Relaxed point defects in Si2Se (Cmcm)

Each is one defect in a periodic cell, named by the atoms that it adds and removes. Nearby atoms may have rearranged, and its site needn't be the most stable one. Unless it was free, the lattice is the bulk crystal's, which may come from another functional.

One Se vacancy (Se17Si36), relaxed in r2SCAN+rVV10:
53
Lattice="0 0 10.8172 -5.8629 -9.7253 0 0 -19.4506 0" pbc="T T T"
Si -3.889 -18.701 0.901
Si 0 -18.725 0.901
Si -1.946 -17.393 0.901
Se -3.831 -13.228 0.901
Si -1.974 -8.976 0.901
Si -3.917 -7.668 0.901
Si 0 -7.679 0.901
Se -2.032 -3.503 0.901
Si 0 -11.796 2.454
Se -3.926 -25.666 2.708
Si -1.975 -21.482 2.7
Si -3.939 -20.174 2.675
Se -1.937 -15.941 2.708
Si -3.888 -11.757 2.7
Si -1.924 -10.449 2.675
Se 0 -6.22 2.709
Si 0 -0.733 2.693
Se 0 -13.197 4.39
Si -3.921 -18.75 4.499
Si 0 -18.739 4.499
Si -1.958 -17.42 4.498
Se -3.908 -13.217 4.505
Si -1.942 -9.025 4.499
Si -3.905 -7.695 4.498
Si 0 -7.687 4.505
Se -1.955 -3.491 4.505
Se -3.91 -25.693 6.31
Si -1.959 -21.487 6.31
Si -3.926 -20.186 6.31
Se -1.952 -15.968 6.31
Si -3.904 -11.762 6.31
Si 0 -11.816 6.31
Si -1.937 -10.461 6.31
Se 0 -6.229 6.31
Si 0 -0.72 6.31
Si -3.921 -18.75 8.121
Si 0 -18.739 8.121
Si -1.958 -17.42 8.122
Se -3.908 -13.217 8.115
Si -1.942 -9.025 8.121
Si -3.905 -7.695 8.122
Si 0 -7.687 8.115
Se -1.955 -3.491 8.115
Se 0 -13.197 8.23
Se -3.926 -25.666 9.912
Si -1.975 -21.482 9.92
Si -3.939 -20.174 9.945
Se -1.937 -15.941 9.912
Si -3.888 -11.757 9.92
Si -1.924 -10.449 9.945
Se 0 -6.22 9.912
Si 0 -0.733 9.927
Si 0 -11.796 10.166

One interstitial H atom (HSe40Si80, charge +1), relaxed in r2SCAN+rVV10:
121
Lattice="0 0 -14.4229 9.7716 -9.7253 -7.2115 -9.7716 -9.7253 -7.2115" pbc="T T T"
Si 0.008 -18.74 -27.945
Se -1.956 -15.975 -26.142
Se 1.961 -15.966 -26.139
Si 0.006 -18.74 -24.338
Si -1.949 -17.426 -24.326
Si 1.956 -17.421 -24.33
Se -1.951 -15.956 -22.536
Se 1.961 -15.955 -22.535
Si -3.905 -11.752 -22.527
Si 3.911 -11.759 -22.537
Si 0.003 -11.743 -22.516
Si 0.005 -18.731 -20.734
Si -1.947 -17.415 -20.73
Si 1.955 -17.413 -20.731
Se -3.895 -13.222 -20.735
Se 0 -13.222 -20.735
Se 3.905 -13.219 -20.735
Si -5.855 -9.003 -20.734
Si -1.95 -8.986 -20.734
Si 1.957 -8.993 -20.733
Si 5.863 -9.012 -20.734
Si 0.003 -11.743 -18.956
Se -1.951 -15.956 -18.928
Se 1.961 -15.955 -18.928
Si -3.905 -11.751 -18.946
Si 3.911 -11.759 -18.935
Si 5.867 -10.45 -18.93
Si -5.862 -10.445 -18.932
Si -1.953 -10.434 -18.935
Si 1.96 -10.438 -18.934
Se -3.91 -6.214 -18.933
Se 0.006 -6.209 -18.934
Se 3.915 -6.23 -18.928
Si -1.949 -8.971 -17.15
Si 0.007 -18.74 -17.13
Si -1.949 -17.426 -17.135
Si 1.956 -17.42 -17.13
Se -3.896 -13.213 -17.137
Se 0.005 -13.209 -17.145
Se 3.905 -13.222 -17.131
Si -5.853 -9.002 -17.132
Si 1.953 -8.989 -17.138
Si 5.865 -9.012 -17.127
Si -3.912 -7.672 -17.131
Si 0.008 -7.665 -17.132
Si 3.919 -7.687 -17.123
Si -3.9 -11.727 -15.372
Si 0 -11.688 -15.421
Se -1.958 -15.976 -15.321
Se 1.958 -15.966 -15.324
Si 3.912 -11.761 -15.337
Si 5.871 -10.45 -15.318
Si -5.869 -10.438 -15.322
Si -1.962 -10.397 -15.339
Si 1.979 -10.422 -15.325
Se -3.905 -6.219 -15.325
Se 0.004 -6.212 -15.324
Se 3.91 -6.226 -15.323
Si -1.952 -2.04 -15.329
Si 1.958 -2.038 -15.328
Si -1.95 -17.438 -13.518
Si 1.958 -17.425 -13.519
Se -3.763 -13.192 -13.523
H -1.697 -13.208 -13.525
Se -0.092 -13.179 -13.521
Se 3.774 -13.212 -13.523
Si -5.857 -8.995 -13.523
Si -1.946 -8.978 -13.522
Si 1.957 -8.984 -13.522
Si 5.87 -9.002 -13.522
Si -3.91 -7.673 -13.52
Si 0.008 -7.665 -13.519
Si 3.922 -7.682 -13.519
Se -1.953 -3.497 -13.524
Se 1.964 -3.497 -13.524
Si 3.91 -11.76 -11.711
Si -3.901 -11.727 -11.678
Si 5.869 -10.45 -11.725
Si -5.869 -10.438 -11.722
Si -1.963 -10.396 -11.703
Si 1.977 -10.42 -11.716
Se -3.906 -6.219 -11.717
Se 0.005 -6.212 -11.716
Se 3.911 -6.226 -11.717
Si -1.952 -2.04 -11.721
Si 1.958 -2.038 -11.722
Si 0.003 -0.728 -11.718
Si -0.001 -11.687 -11.625
Se -3.896 -13.214 -9.911
Se 0.006 -13.209 -9.901
Se 3.905 -13.222 -9.916
Si -5.853 -9.002 -9.913
Si -1.949 -8.971 -9.893
Si 1.953 -8.988 -9.905
Si 5.864 -9.012 -9.918
Si -3.912 -7.672 -9.907
Si 0.007 -7.664 -9.906
Si 3.919 -7.686 -9.914
Se -1.952 -3.499 -9.917
Se 1.966 -3.499 -9.918
Si 5.866 -10.45 -8.113
Si -5.862 -10.446 -8.112
Si -1.954 -10.434 -8.106
Si 1.96 -10.438 -8.108
Se -3.912 -6.214 -8.109
Se 0.006 -6.208 -8.107
Se 3.916 -6.229 -8.111
Si -1.95 -2.042 -8.115
Si 1.96 -2.041 -8.119
Si 0.003 -0.728 -8.108
Si -3.908 -7.678 -6.308
Si 0.006 -7.673 -6.308
Si 3.916 -7.689 -6.307
Se -1.972 -3.504 -6.312
Se 2.03 -3.498 -6.312
Si -1.951 -2.042 -4.512
Si 1.96 -2.041 -4.507
Si 0.003 -0.727 -4.513
Se -1.952 -3.498 -2.708
Se 1.966 -3.499 -2.707
Si 0.003 -0.728 -0.902

One interstitial H atom (HSe40Si80, charge -1), relaxed in r2SCAN+rVV10:
121
Lattice="0 0 -14.4229 9.7716 -9.7253 -7.2115 -9.7716 -9.7253 -7.2115" pbc="T T T"
Si -0.052 -18.719 -27.945
Se 1.955 -15.989 -26.145
Se -1.981 -15.943 -26.125
Si -0.002 -18.757 -24.344
Si -1.947 -17.425 -24.338
Si 1.954 -17.446 -24.34
Se -1.961 -15.967 -22.532
Se 1.955 -15.981 -22.537
Si -3.891 -11.762 -22.542
Si 0.005 -11.756 -22.536
Si 3.903 -11.756 -22.535
Si -0.003 -18.746 -20.732
Si -1.95 -17.426 -20.728
Si 1.954 -17.439 -20.73
Se -3.893 -13.218 -20.734
Se 0.005 -13.221 -20.736
Se 3.904 -13.221 -20.735
H -7.818 -10.771 -20.73
Si -5.812 -8.994 -20.732
Si -1.947 -8.999 -20.734
Si 1.954 -9.005 -20.734
Si 5.855 -8.999 -20.732
Se -1.961 -15.968 -18.925
Se 1.952 -15.982 -18.923
Si -3.888 -11.76 -18.931
Si 0.006 -11.757 -18.937
Si 3.902 -11.757 -18.936
Si -5.829 -10.453 -18.948
Si -1.943 -10.445 -18.933
Si 1.954 -10.446 -18.932
Si 5.851 -10.445 -18.931
Se -3.883 -6.219 -18.913
Se 0.019 -6.234 -18.928
Se 3.89 -6.234 -18.927
Si -0.001 -18.759 -17.12
Si -1.946 -17.427 -17.119
Si 1.955 -17.447 -17.118
Se -3.889 -13.22 -17.129
Se 0.006 -13.216 -17.131
Se 3.9 -13.216 -17.13
Si -5.861 -9.031 -17.133
Si -1.956 -9.008 -17.129
Si 1.954 -9.008 -17.128
Si 5.864 -9.007 -17.128
Si -3.917 -7.701 -17.127
Si -0.002 -7.695 -17.126
Si 3.91 -7.695 -17.125
Se 1.953 -15.99 -15.316
Se -1.983 -15.945 -15.335
Si -3.915 -11.76 -15.329
Si -0.002 -11.758 -15.327
Si 3.909 -11.758 -15.327
Si -5.877 -10.461 -15.323
Si -1.958 -10.448 -15.324
Si 1.953 -10.446 -15.323
Si 5.865 -10.448 -15.324
Se -3.902 -6.241 -15.322
Se 0.006 -6.235 -15.326
Se 3.904 -6.235 -15.325
Si -1.972 -2.036 -15.329
Si 1.954 -1.977 -15.073
Si 1.954 -17.467 -13.517
Si -1.973 -17.39 -13.517
Se -3.899 -13.219 -13.523
Se 0.002 -13.219 -13.523
Se 3.906 -13.219 -13.523
Si -5.859 -9.02 -13.524
Si -1.954 -9.009 -13.522
Si 1.955 -9.004 -13.523
Si 5.863 -9.008 -13.522
Si -3.913 -7.701 -13.518
Si -0.002 -7.692 -13.519
Si 3.911 -7.692 -13.518
Se 1.954 -3.696 -13.528
Se -1.97 -3.493 -13.522
Si 1.954 -1.952 -12.011
Si -3.914 -11.76 -11.72
Si -0.001 -11.757 -11.722
Si 3.91 -11.758 -11.722
Si -5.876 -10.46 -11.721
Si -1.958 -10.448 -11.717
Si 1.954 -10.446 -11.72
Si 5.866 -10.448 -11.717
Se -3.905 -6.243 -11.715
Se 0.007 -6.235 -11.715
Se 3.898 -6.235 -11.714
Si -1.975 -2.034 -11.718
Si -0.035 -0.727 -11.736
Se 1.952 -3.418 -9.989
Se -3.884 -13.222 -9.92
Se 0.008 -13.215 -9.916
Se 3.903 -13.215 -9.915
Si -5.861 -9.034 -9.908
Si -1.955 -9.008 -9.915
Si 1.955 -9.008 -9.916
Si 5.865 -9.008 -9.914
Si -3.916 -7.702 -9.907
Si -0.001 -7.695 -9.912
Si 3.91 -7.695 -9.912
Se -1.978 -3.495 -9.916
Si 1.953 -2.072 -8.16
Si -5.835 -10.457 -8.091
Si -1.944 -10.445 -8.11
Si 1.954 -10.446 -8.111
Si 5.852 -10.445 -8.108
Se -3.881 -6.22 -8.124
Se 0.019 -6.234 -8.113
Se 3.887 -6.235 -8.112
Si -1.949 -2.034 -8.117
Si 0.013 -0.735 -8.11
Si -3.891 -7.665 -6.306
Si 0.004 -7.692 -6.308
Si 3.904 -7.692 -6.307
Se -1.963 -3.493 -6.312
Se 1.954 -3.492 -6.313
Si 1.954 -2.071 -4.473
Si -1.949 -2.035 -4.508
Si 0.012 -0.736 -4.507
Se -1.975 -3.497 -2.707
Se 1.957 -3.428 -2.645
Si -0.028 -0.732 -0.88

One interstitial O atom (OSe18Si36, charge -2), loosely relaxed in r2SCAN+rVV10:
55
Lattice="0 0 10.8172 -5.8629 -9.7253 0 5.8629 -9.7253 0" pbc="T T T"
Si -0.033 -18.76 0.904
Se -0.001 -13.188 0.9
O -3.904 -10.777 0.89
Si -1.918 -9.036 0.897
Si 1.956 -8.962 0.902
Si -3.907 -7.736 0.905
Si -0.019 -7.657 0.901
Si 3.932 -7.656 0.902
Se 1.949 -3.792 0.9
Se -1.957 -3.464 0.902
Si -3.907 -11.684 2.376
Se 1.949 -15.963 2.701
Se -1.974 -15.919 2.72
Si 0.017 -11.736 2.721
Si 3.888 -11.737 2.723
Si -1.915 -10.441 2.745
Si 1.953 -10.415 2.699
Se 0.006 -6.198 2.719
Si -0.039 -0.719 2.749
Si -0.021 -18.726 4.531
Se 0.027 -13.216 4.51
Si -1.941 -9.005 4.53
Si 1.951 -8.98 4.511
Si -3.911 -7.698 4.504
Si -0.012 -7.654 4.523
Si 3.912 -7.651 4.522
Se -1.982 -3.492 4.513
Se 1.965 -3.455 4.464
Se -1.979 -15.902 6.314
Se 1.954 -15.95 6.307
Si -3.908 -11.873 6.314
Si -0.008 -11.75 6.31
Si 3.916 -11.75 6.312
Si -1.991 -10.466 6.312
Si 1.954 -10.428 6.311
Se 0.029 -6.174 6.309
Si 0.038 -0.741 6.311
Si -0.01 -18.731 8.093
Se 0.026 -13.219 8.108
Si -1.931 -8.998 8.091
Si 1.96 -8.979 8.111
Si -3.903 -7.696 8.113
Si 3.924 -7.655 8.101
Si -0.001 -7.65 8.099
Se -1.984 -3.49 8.111
Se 1.942 -3.466 8.165
Se 1.961 -15.969 9.923
Se -1.955 -15.921 9.903
Si 0.021 -11.735 9.896
Si 3.892 -11.735 9.9
Si -1.914 -10.445 9.869
Si 1.956 -10.415 9.923
Se 0.021 -6.192 9.903
Si -0.037 -0.717 9.875
Si -3.91 -11.694 10.222

One interstitial O atom (OSe18Si36), loosely relaxed in r2SCAN+rVV10:
55
Lattice="0 0 10.8172 -5.8629 -9.7253 0 5.8629 -9.7253 0" pbc="T T T"
Si -0.167 -18.612 0.814
Si 3.79 -7.566 0.817
Se 2.143 -3.7 0.793
Se 0.115 -13.234 0.875
Si -2.016 -9.057 0.893
Si 1.891 -8.972 0.859
Si -3.979 -7.713 0.896
Si -0.09 -7.691 0.881
Se -1.877 -3.49 0.892
O -4.728 -11.017 2.467
Si -3.52 -12.07 2.647
Se 1.944 -15.962 2.682
Se -1.967 -15.893 2.677
Si 0.131 -11.771 2.675
Si 3.852 -11.749 2.682
Si -1.799 -10.513 2.681
Si 1.973 -10.39 2.674
Se -0.04 -6.225 2.681
Si -0.282 -0.498 2.659
Si -0.101 -18.651 4.533
Se 0.067 -13.23 4.478
Si -1.989 -9.057 4.466
Si 1.917 -8.976 4.492
Si -3.946 -7.708 4.47
Si -0.064 -7.691 4.479
Si 3.834 -7.596 4.516
Se 2.007 -3.642 4.519
Se -1.927 -3.493 4.472
Si -3.897 -11.808 6.249
Se 1.963 -15.979 6.283
Se -1.989 -15.884 6.319
Si 0.02 -11.781 6.29
Si 3.908 -11.772 6.287
Si -1.948 -10.48 6.278
Si 1.96 -10.437 6.281
Se -0.045 -6.234 6.284
Si 0.007 -0.742 6.255
Si 0.02 -18.775 8.087
Se -0.004 -13.246 8.09
Si -1.957 -9.045 8.09
Si 1.967 -8.995 8.084
Si -3.904 -7.712 8.089
Si -0.012 -7.699 8.084
Si 3.929 -7.678 8.073
Se -1.989 -3.503 8.094
Se 1.903 -3.506 8.08
Se -1.997 -15.877 9.812
Se 1.96 -15.983 9.899
Si -3.902 -11.819 9.925
Si 0.017 -11.777 9.889
Si 3.907 -11.766 9.898
Si -1.959 -10.483 9.898
Si 1.956 -10.434 9.889
Se -0.049 -6.24 9.888
Si -0.004 -0.731 9.932

One interstitial O atom (OSe18Si36, charge -1, atomic moments summing to 0.6 μB), loosely relaxed in r2SCAN+rVV10:
55
Lattice="0 0 10.8172 -5.8629 -9.7253 0 5.8629 -9.7253 0" pbc="T T T"
Se -0.48 -14.145 0.192
Si 0.005 -18.723 0.893
Si -1.965 -9.023 0.89
Si 1.965 -9.037 0.894
Si -3.894 -7.684 0.874
Si 0.003 -7.715 0.912
Si 3.889 -7.704 0.902
Se -2.074 -3.481 0.934
Se 1.874 -3.482 0.941
O 0.332 -11.924 1.16
Se -1.95 -15.937 2.691
Se 1.95 -15.937 2.676
Si -3.916 -11.751 2.734
Si 3.894 -11.745 2.737
Si 0.064 -11.513 2.726
Si -1.991 -10.383 2.75
Se 0.002 -6.227 2.703
Si -0.007 -0.702 2.713
Si 2.036 -10.298 2.819
Se 0.031 -13.212 4.303
Si 0.007 -18.71 4.515
Si -1.97 -8.955 4.542
Si -3.904 -7.647 4.508
Si 0.004 -7.649 4.538
Si 3.945 -7.615 4.544
Se -1.931 -3.514 4.508
Se 1.961 -3.52 4.508
Si 2.007 -8.89 4.596
Si 0.025 -11.839 6.184
Se 1.974 -15.972 6.344
Si -3.885 -11.78 6.307
Si 3.913 -11.775 6.307
Si -1.908 -10.488 6.265
Si 1.941 -10.476 6.265
Si 0.016 -0.741 6.294
Se -1.876 -15.923 6.365
Se 0.001 -6.213 6.363
Se 0.03 -13.168 8.016
Si 0.038 -18.773 8.107
Si -1.877 -9.134 8.13
Si 1.935 -9.105 8.118
Si -3.829 -7.784 8.093
Si 3.909 -7.79 8.055
Si 0.02 -7.725 8.13
Se -1.942 -3.494 8.123
Se 1.956 -3.495 8.13
Se 1.969 -16.01 9.843
Se 3.711 -6.316 9.846
Si -3.906 -11.759 9.941
Si 3.879 -11.756 9.931
Si 1.879 -10.537 9.936
Se -0.047 -6.251 9.925
Si -0.008 -0.739 9.928
Si -1.885 -10.554 9.967
Si -0.021 -12.017 10.271

One interstitial Cl atom (ClSe18Si36, charge -1), loosely relaxed in r2SCAN+rVV10:
55
Lattice="0 0 10.8172 -5.8629 -9.7253 0 5.8629 -9.7253 0" pbc="T T T"
Se -2.977 -12.888 0.713
Se 3.341 -13.049 0.786
Si 0.002 -18.692 0.9
Se 0.124 -13.189 0.904
Si -1.97 -9.043 0.907
Si 1.964 -9.009 0.893
Si -3.89 -7.669 0.89
Si -0.012 -7.733 0.885
Si 3.901 -7.656 0.897
Cl 0.206 -3.535 1.863
Si -4.025 -11.9 2.622
Se -1.977 -15.905 2.694
Se 1.963 -15.93 2.696
Si -0.011 -11.711 2.7
Si 3.922 -11.739 2.65
Si -2.048 -10.499 2.709
Si 1.965 -10.417 2.723
Se -0.016 -6.35 2.73
Si 0.001 -0.66 2.714
Si -0.019 -18.664 4.508
Se 0.024 -13.189 4.501
Si -1.97 -9.024 4.494
Si 1.948 -8.979 4.521
Si -3.899 -7.66 4.508
Si 3.889 -7.627 4.516
Se -1.968 -3.454 4.488
Si -0.025 -7.723 4.559
Se 2.026 -3.5 4.552
Se -1.928 -15.897 6.321
Se 1.961 -15.911 6.304
Si -3.893 -11.749 6.296
Si 0.003 -11.742 6.31
Si 3.907 -11.736 6.282
Si -1.952 -10.414 6.325
Si 1.96 -10.413 6.319
Se 0.014 -6.133 6.263
Si 0.01 -0.694 6.282
Si 0.03 -18.737 8.115
Se 0.004 -13.206 8.115
Si -1.872 -8.903 8.072
Si 1.951 -8.913 8.077
Si -3.881 -7.665 8.094
Si 3.949 -7.661 8.103
Si 0.035 -7.548 8.089
Se -1.94 -3.474 8.08
Se 1.906 -3.477 8.081
Si -3.839 -11.687 9.807
Si 3.879 -11.704 9.844
Si -1.917 -10.367 9.836
Si 1.961 -10.37 9.848
Se -1.943 -15.927 9.904
Se 1.964 -15.934 9.901
Si 0.026 -11.728 9.907
Si 0.019 -0.723 9.942
Se 0.01 -6.169 9.962

One interstitial Cl atom (ClSe18Si36, charge +1), loosely relaxed in r2SCAN+rVV10:
55
Lattice="0 0 10.8172 -5.8629 -9.7253 0 5.8629 -9.7253 0" pbc="T T T"
Si -0.01 -18.723 0.899
Cl -2.191 -13.508 0.901
Se 0.573 -13.165 0.9
Si -1.973 -9.056 0.897
Si 1.951 -9.035 0.896
Si -3.904 -7.699 0.896
Si -0.011 -7.736 0.896
Si 3.893 -7.698 0.897
Se -1.598 -3.416 0.897
Se 1.411 -3.446 0.899
Se -1.974 -16.003 2.733
Se 1.971 -15.972 2.699
Si 0.051 -11.804 2.726
Si -1.968 -10.541 2.661
Si 1.956 -10.448 2.715
Se -0.021 -6.291 2.707
Si -4.029 -11.71 2.806
Si 3.92 -11.748 2.757
Si -0.062 -0.627 2.762
Se 0.007 -13.297 4.49
Si -1.961 -9.092 4.486
Si 1.971 -9.04 4.536
Si -0.005 -7.754 4.509
Si -3.878 -7.694 4.513
Se 1.942 -3.552 4.487
Se -1.935 -3.545 4.494
Si -0.002 -18.681 4.572
Si 3.892 -7.686 4.555
Se 2.033 -15.954 6.307
Se -1.983 -15.905 6.308
Si -3.916 -11.813 6.294
Si 0.004 -11.847 6.31
Si 3.915 -11.809 6.304
Si -1.946 -10.515 6.307
Si 1.95 -10.513 6.309
Se -0.026 -6.288 6.306
Si 0.007 -0.755 6.304
Si 0.024 -18.685 8.041
Se -0.013 -13.294 8.128
Si -1.946 -9.09 8.127
Si 1.992 -9.032 8.077
Si 0.014 -7.754 8.103
Si -3.859 -7.69 8.104
Si 3.917 -7.686 8.062
Se -1.953 -3.536 8.115
Se 1.913 -3.543 8.112
Si -4.026 -11.716 9.805
Se -1.942 -16 9.881
Se 1.992 -15.964 9.916
Si 0.056 -11.801 9.891
Si 3.925 -11.745 9.856
Si -1.964 -10.543 9.95
Si 1.962 -10.444 9.893
Se -0.001 -6.289 9.903
Si -0.052 -0.628 9.854

One interstitial Cl atom (ClSe18Si36, atomic moments summing to 0.7 μB), loosely relaxed in r2SCAN+rVV10:
55
Lattice="0 0 10.8172 -5.8629 -9.7253 0 5.8629 -9.7253 0" pbc="T T T"
Se -2.945 -13.088 0.703
Se 3.246 -13.063 0.838
Si 0.013 -18.725 0.906
Se -0.008 -13.085 0.879
Si -1.96 -9.01 0.905
Si 1.965 -8.98 0.894
Si -3.901 -7.668 0.9
Si -0.004 -7.693 0.898
Si 3.923 -7.668 0.893
Cl 0.266 -3.52 1.723
Si -4.001 -11.908 2.623
Se -1.949 -15.928 2.696
Se 1.952 -15.925 2.7
Si 3.859 -11.717 2.689
Si -2.064 -10.451 2.713
Si 1.938 -10.365 2.734
Se -0.012 -6.308 2.741
Si -0.011 -0.692 2.719
Si -0.036 -11.642 2.756
Si -0.031 -18.692 4.515
Se 0.026 -13.182 4.49
Si -2.003 -8.995 4.507
Si 1.931 -8.949 4.542
Si -3.937 -7.649 4.516
Si 3.89 -7.634 4.528
Se -1.964 -3.477 4.479
Se 2.036 -3.524 4.525
Si -0.044 -7.697 4.56
Se -1.905 -15.905 6.332
Se 1.921 -15.905 6.311
Si -3.885 -11.764 6.281
Si 3.911 -11.761 6.288
Si 0.009 -11.73 6.299
Si -1.954 -10.415 6.315
Si 1.97 -10.417 6.316
Se -0.004 -6.121 6.271
Si 0.014 -0.723 6.288
Si -1.891 -8.884 8.048
Si 0.045 -18.793 8.14
Se 0.008 -13.19 8.109
Si 1.965 -8.907 8.068
Si -3.902 -7.663 8.096
Si 3.972 -7.685 8.099
Si 0.036 -7.548 8.086
Se -1.951 -3.501 8.094
Se 1.948 -3.503 8.069
Si -3.749 -11.733 9.809
Si 0.051 -11.648 9.83
Si -1.89 -10.319 9.825
Se -1.916 -15.951 9.894
Se 1.956 -15.941 9.908
Si 3.883 -11.739 9.863
Si 2.005 -10.343 9.854
Se 0.013 -6.164 9.954
Si 0.06 -0.791 9.977

One interstitial N atom (NSe18Si36, charge -3), loosely relaxed in r2SCAN+rVV10:
55
Lattice="0 0 10.8172 -5.8629 -9.7253 0 5.8629 -9.7253 0" pbc="T T T"
Se -0.014 -13.214 0.897
N -3.907 -10.341 0.893
Si -5.551 -9.245 0.903
Si -2.267 -9.247 0.898
Si 1.956 -8.951 0.902
Si -0.169 -7.833 0.899
Si 4.08 -7.832 0.903
Si -3.908 -7.525 0.902
Se 1.952 -3.578 0.899
Se -1.941 -3.489 0.905
Si -3.91 -11.501 2.357
Se -1.973 -15.98 2.686
Si 0.046 -11.772 2.731
Si 3.853 -11.772 2.738
Si 1.95 -10.425 2.68
Se 0.006 -6.26 2.681
Se 1.948 -15.844 2.753
Si -1.852 -10.466 2.798
Si -0.106 -0.748 2.798
Si -0.023 -18.714 4.534
Se 0.027 -13.233 4.534
Si -1.924 -8.994 4.538
Si 1.956 -9.002 4.509
Si -3.905 -7.688 4.477
Si 0.006 -7.654 4.51
Si 3.905 -7.649 4.514
Se -1.995 -3.516 4.533
Se 1.948 -3.466 4.467
Se 1.957 -15.972 6.31
Se -2.015 -15.912 6.316
Si -3.909 -11.919 6.312
Si -0.019 -11.744 6.314
Si 3.927 -11.744 6.307
Si -2.019 -10.461 6.314
Si 1.955 -10.443 6.311
Se 0.07 -6.187 6.306
Si 0.064 -0.736 6.311
Si -0.031 -18.717 8.084
Se 0.04 -13.242 8.087
Si -1.926 -8.985 8.087
Si 1.954 -9.001 8.113
Si -3.909 -7.688 8.143
Si 3.905 -7.654 8.11
Si 0.007 -7.646 8.11
Se -1.982 -3.508 8.086
Se 1.955 -3.461 8.173
Si -1.847 -10.471 9.821
Si -0.101 -0.739 9.822
Se -1.959 -15.985 9.939
Se 1.963 -15.845 9.868
Si 0.056 -11.772 9.882
Si 3.863 -11.771 9.889
Si 1.959 -10.425 9.941
Se 0.024 -6.251 9.938
Si -3.906 -11.515 10.233

One interstitial N atom (NSe18Si36, charge -1), loosely relaxed in r2SCAN+rVV10:
55
Lattice="0 0 10.8172 -5.8629 -9.7253 0 5.8629 -9.7253 0" pbc="T T T"
Si -0.223 -18.499 0.742
Se -3.451 -13.591 0.849
Si 3.752 -7.486 0.786
Se 0.197 -13.201 0.901
Si -1.987 -9.007 0.941
Si 1.89 -8.947 0.863
Si -3.973 -7.679 0.878
Si -0.081 -7.649 0.914
Se -1.833 -3.477 0.854
N -4.549 -11.116 1.714
Si -0.036 -0.572 2.423
Si -3.439 -12.106 2.613
Si 3.986 -11.721 2.645
Se -1.965 -15.881 2.684
Se 1.965 -15.927 2.675
Si 0.194 -11.74 2.7
Si -1.751 -10.482 2.734
Si 2.071 -10.384 2.664
Se 0.015 -6.185 2.713
Si 0.097 -18.767 4.381
Si 3.992 -7.689 4.441
Se -1.988 -3.458 4.446
Se 0.023 -13.208 4.493
Si -1.876 -9.025 4.514
Si 2.016 -8.974 4.482
Si -3.838 -7.694 4.453
Si 0.044 -7.663 4.501
Se 1.802 -3.494 4.494
Se -1.924 -15.946 6.231
Si 0.059 -0.721 6.218
Se 1.995 -15.972 6.271
Si 0.014 -11.747 6.305
Si 3.938 -11.73 6.261
Si -1.96 -10.46 6.312
Si 1.974 -10.426 6.28
Se 0.002 -6.245 6.335
Si -3.893 -11.814 6.372
Si 0.008 -18.744 8.03
Si 3.916 -7.674 8.041
Se 0.019 -13.2 8.11
Si 1.945 -8.989 8.086
Si -3.904 -7.695 8.088
Si -0.047 -7.723 8.137
Se -1.961 -3.462 8.069
Si -2.009 -9.091 8.176
Se 1.968 -3.31 8.222
Se -2.007 -15.834 9.743
Se 1.996 -15.943 9.88
Si -0.112 -11.747 9.929
Si 3.813 -11.735 9.88
Si 1.85 -10.42 9.897
Se -0.003 -6.217 9.907
Si -0.142 -0.653 9.883
Si -2.145 -10.52 10.017
Si -4.178 -11.545 10.794

One interstitial N atom (NSe18Si36, charge +1), loosely relaxed in r2SCAN+rVV10:
55
Lattice="0 0 10.8172 -5.8629 -9.7253 0 5.8629 -9.7253 0" pbc="T T T"
Si 0.035 -18.2 0.4
Si -3.731 -7.475 0.768
Si 3.804 -7.476 0.816
Se 0.02 -13.257 0.894
Si -1.943 -9.031 0.89
Si 1.999 -9.021 0.903
Si 0.026 -7.714 0.908
Se -1.998 -3.642 0.934
Se 2.022 -3.64 0.943
N 0.028 -0.382 0.955
Si 0.014 -0.98 2.608
Se -1.941 -15.911 2.724
Se 1.935 -15.927 2.685
Si 0.011 -11.778 2.68
Si -1.958 -10.479 2.697
Si 1.981 -10.477 2.701
Se 0.002 -6.25 2.706
Si -3.85 -11.902 2.764
Si 3.866 -11.9 2.751
Si 0.028 -18.825 4.421
Se 0.006 -13.224 4.497
Si -1.935 -9.036 4.494
Si 1.972 -9.036 4.501
Si -3.896 -7.739 4.458
Si 0.019 -7.71 4.509
Si 3.942 -7.749 4.464
Se -1.946 -3.564 4.591
Se 1.942 -3.563 4.604
Se -1.863 -16.033 6.284
Se 1.917 -16.011 6.269
Si 0.01 -11.776 6.311
Si -1.951 -10.458 6.312
Si 1.97 -10.458 6.319
Se 0.018 -6.259 6.319
Si -3.899 -11.781 6.357
Si 3.919 -11.778 6.357
Si 0.011 -0.695 6.439
Se 0.023 -13.248 8.102
Si -1.95 -9.022 8.117
Si 1.97 -9.022 8.125
Si 0.011 -7.705 8.131
Si -3.873 -7.647 8.142
Se -1.949 -3.585 8.089
Se 2.009 -3.6 8.085
Si 3.897 -7.653 8.163
Si 0.01 -18.702 8.483
Se -2.11 -15.764 9.833
Se 2.157 -15.75 9.803
Si -3.786 -11.946 9.921
Si 3.815 -11.933 9.927
Si 0.019 -11.799 9.913
Si -1.936 -10.478 9.91
Si 1.968 -10.468 9.922
Se 0.022 -6.249 9.933
Si 0.016 -1.118 10.169
